Relaxed crystal structures

Sc3Ru2Si3 (Cmcm), relaxed in r2SCAN:
{"group": "Cmcm", "cell": {"a": 4.049, "b": 10.153, "c": 13.088}, "sites": [["Sc", "8f", 0, 0.4232, 0.1145], ["Sc", "4c", 0, 0.1461, 0.25], ["Ru", "8f", 0, 0.2871, 0.5826], ["Si", "8f", 0, 0.1119, 0.04], ["Si", "4c", 0, 0.834, 0.25]]}

Sc3Os2Si3 (Cmcm), relaxed in r2SCAN:
{"group": "Cmcm", "cell": {"a": 4.07, "b": 10.174, "c": 13.052}, "sites": [["Sc", "8f", 0, 0.4241, 0.1154], ["Sc", "4c", 0, 0.1465, 0.25], ["Os", "8f", 0, 0.2872, 0.583], ["Si", "8f", 0, 0.1108, 0.0397], ["Si", "4c", 0, 0.8316, 0.25]]}

Sc3W2Si4 (Pnma), relaxed in r2SCAN:
{"group": "Pnma", "cell": {"a": 6.658, "b": 12.872, "c": 6.846}, "sites": [["Sc", "4c", 0.331, 0.25, 0.0001], ["Sc", "8d", 0.0005, 0.0946, 0.1695], ["W", "8d", 0.6588, 0.1213, 0.8196], ["Si", "4c", 0.2078, 0.25, 0.3784], ["Si", "4c", 0.9518, 0.25, 0.8732], ["Si", "8d", 0.1671, 0.9628, 0.4644]]}

Sc3Ir2Si3 (Cmcm), relaxed in r2SCAN:
{"group": "Cmcm", "cell": {"a": 4.037, "b": 10.24, "c": 12.92}, "sites": [["Sc", "8f", 0, 0.4249, 0.1163], ["Sc", "4c", 0, 0.1511, 0.25], ["Ir", "8f", 0, 0.286, 0.5841], ["Si", "8f", 0, 0.1064, 0.0402], ["Si", "4c", 0, 0.8413, 0.25]]}

Sc3Re2Si3 (Cmcm), relaxed in r2SCAN:
{"group": "Cmcm", "cell": {"a": 3.826, "b": 10.754, "c": 13.305}, "sites": [["Sc", "8f", 0, 0.4324, 0.1185], ["Sc", "4c", 0, 0.1488, 0.25], ["Re", "8f", 0, 0.2771, 0.5824], ["Si", "8f", 0, 0.1026, 0.0375], ["Si", "4c", 0, 0.8352, 0.25]]}

Sc2OsSi2 (C2/m), relaxed in r2SCAN:
{"group": "C2/m", "cell": {"a": 10.112, "b": 4.085, "c": 9.467, "beta": 118.17}, "sites": [["Sc", "4i", 0.9935, 0, 0.3223], ["Sc", "4i", 0.1816, 0, 0.1104], ["Os", "4i", 0.2693, 0, 0.6299], ["Si", "4i", 0.3621, 0, 0.4375], ["Si", "4i", 0.4895, 0, 0.1227]]}

Sc2OsSi2 (P4/mbm), relaxed in r2SCAN:
{"group": "P4/mbm", "cell": {"a": 6.389, "c": 4.023}, "sites": [["Sc", "4h", 0.1742, 0.6742, 0.5], ["Os", "2a", 0, 0, 0], ["Si", "4g", 0.3677, 0.8677, 0]]}

Sc2OsSi2 (Pbam), no spin, relaxed in r2SCAN:
{"group": "Pbam", "cell": {"a": 6.504, "b": 6.236, "c": 4.082}, "sites": [["Sc", "4h", 0.1449, 0.7067, 0.5], ["Os", "2a", 0, 0, 0], ["Si", "4g", 0.3621, 0.8724, 0]]}

Sc2OsSi2 (Pbam), relaxed in r2SCAN:
{"group": "Pbam", "cell": {"a": 6.506, "b": 6.235, "c": 4.082}, "sites": [["Sc", "4h", 0.1446, 0.7071, 0.5], ["Os", "2a", 0, 0, 0], ["Si", "4g", 0.3621, 0.8724, 0]]}

Sc2ReSi2 (P4/mbm), relaxed in r2SCAN:
{"group": "P4/mbm", "cell": {"a": 6.529, "c": 3.878}, "sites": [["Sc", "4g", 0.176, 0.676, 0], ["Re", "2b", 0, 0, 0.5], ["Si", "4h", 0.3704, 0.8704, 0.5]]}

Sc2ReSi2 (Immm), relaxed in r2SCAN:
{"group": "Immm", "cell": {"a": 8.179, "b": 5.07, "c": 4.121}, "sites": [["Sc", "4f", 0.1985, 0.5, 0], ["Re", "2a", 0, 0, 0], ["Si", "4h", 0, 0.2608, 0.5]]}

Sc2ReSi2 (C2/m), relaxed in r2SCAN:
{"group": "C2/m", "cell": {"a": 10.376, "b": 4.018, "c": 9.548, "beta": 117.99}, "sites": [["Sc", "4i", 0.9906, 0, 0.3216], ["Sc", "4i", 0.1831, 0, 0.1124], ["Re", "4i", 0.2726, 0, 0.6317], ["Si", "4i", 0.3667, 0, 0.44], ["Si", "4i", 0.4919, 0, 0.1216]]}
